Relaxed structures: R-3m Tl2O(0001) on P63/mmc MoTe2(0001)

1 cell of Tl2O(0001) on 1 of MoTe2(0001), with [2-1-10] along [11-20]; the film is strained by +0.9% and +0.9% in the plane and −0.7% along its normal. The learned potential PET-MAD placed the film on the substrate, for up to three pairs of terminations. DFT then relaxed up to 6 Å on each side of the interface, with the rest of the substrate held and the rest of the film rigid, and the same atoms of each slab alone.

The interface (4 Mo, 4 O, 8 Te and 8 Tl atoms), relaxed in r2SCAN+rVV10:
24
Lattice="3.5458 0 0 -1.7729 3.0708 0 0 0 64" pbc="T T F"
Te 1.768 1.024 6.802
Mo -0.007 2.048 8.592
Te 1.767 1.024 10.386
Te 0 2.047 13.864
Mo 1.773 1.024 15.659
Te 0 2.047 17.454
Te 1.773 1.024 20.983
Mo 0 2.047 22.779
Te 1.773 1.024 24.574
Te -0.044 2.004 28.1
Mo 1.729 0.98 29.896
Te -0.045 2.003 31.69
Tl 1.648 2.984 35.182
O -0.129 1.959 36.67
Tl 1.645 0.931 38.177
Tl -0.151 1.941 41.508
O 1.622 0.917 43.014
Tl 1.622 2.965 44.513
Tl -0.151 1.941 47.84
O 1.622 0.917 49.339
Tl 1.622 2.965 50.844
Tl 1.623 0.922 54.178
O 1.624 2.961 55.68
Tl -0.148 1.943 57.18

The slab of P63/mmc MoTe2(0001) alone (4 Mo and 8 Te atoms), relaxed in r2SCAN+rVV10:
12
Lattice="3.5458 0 0 -1.7729 3.0708 0 0 0 38.4" pbc="T T F"
Te 1.768 1.024 6.786
Mo -0.007 2.048 8.576
Te 1.767 1.024 10.37
Te 0 2.047 13.848
Mo 1.773 1.024 15.643
Te 0 2.047 17.438
Te 1.773 1.024 20.967
Mo 0 2.047 22.763
Te 1.773 1.024 24.558
Te 0.008 2.048 28.032
Mo 1.782 1.025 29.827
Te 0.01 2.048 31.614

The strained slab of R-3m Tl2O(0001) alone (4 O and 8 Tl atoms), relaxed in r2SCAN+rVV10:
12
Lattice="3.5458 0 0 -1.7729 3.0708 0 0 0 35.84" pbc="T T F"
Tl 1.618 2.961 6.92
O -0.162 1.936 8.418
Tl 1.616 0.911 9.92
Tl -0.159 1.933 13.248
O 1.614 0.909 14.753
Tl 1.614 2.956 16.253
Tl -0.159 1.933 19.579
O 1.614 0.909 21.079
Tl 1.614 2.956 22.584
Tl 1.615 0.914 25.918
O 1.616 2.952 27.42
Tl -0.156 1.934 28.92

The interface (4 Mo, 4 O, 8 Te and 8 Tl atoms), relaxed in r2SCAN+rVV10:
24
Lattice="3.5458 0 0 -1.7729 3.0708 0 0 0 64" pbc="T T F"
Te 1.768 1.024 6.739
Mo -0.007 2.048 8.529
Te 1.767 1.024 10.323
Te 0 2.047 13.801
Mo 1.773 1.024 15.596
Te 0 2.047 17.391
Te 1.773 1.024 20.92
Mo 0 2.047 22.716
Te 1.773 1.024 24.511
Te 0.021 2.124 28.013
Mo 1.793 1.101 29.808
Te 0.022 2.127 31.598
Tl 0.024 0.159 35.124
O 0.022 2.213 36.627
Tl 1.801 1.195 38.114
Tl 0.039 0.228 41.525
O 0.039 2.275 43.025
Tl 1.812 1.251 44.53
Tl 0.039 2.275 47.845
O 1.812 1.251 49.35
Tl 0.039 0.228 50.85
Tl 0.035 2.278 54.262
O 1.808 1.247 55.766
Tl 0.037 0.229 57.261

The strained slab of R-3m Tl2O(0001) alone (4 O and 8 Tl atoms), relaxed in r2SCAN+rVV10:
12
Lattice="3.5458 0 0 -1.7729 3.0708 0 0 0 35.84" pbc="T T F"
Tl 0.04 0.226 6.852
O 0.034 2.273 8.35
Tl 1.813 1.252 9.854
Tl 0.039 0.228 13.253
O 0.039 2.275 14.752
Tl 1.812 1.251 16.258
Tl 0.039 2.275 19.572
O 1.812 1.251 21.077
Tl 0.039 0.228 22.577
Tl 0.035 2.278 25.989
O 1.808 1.247 27.493
Tl 0.037 0.229 28.988
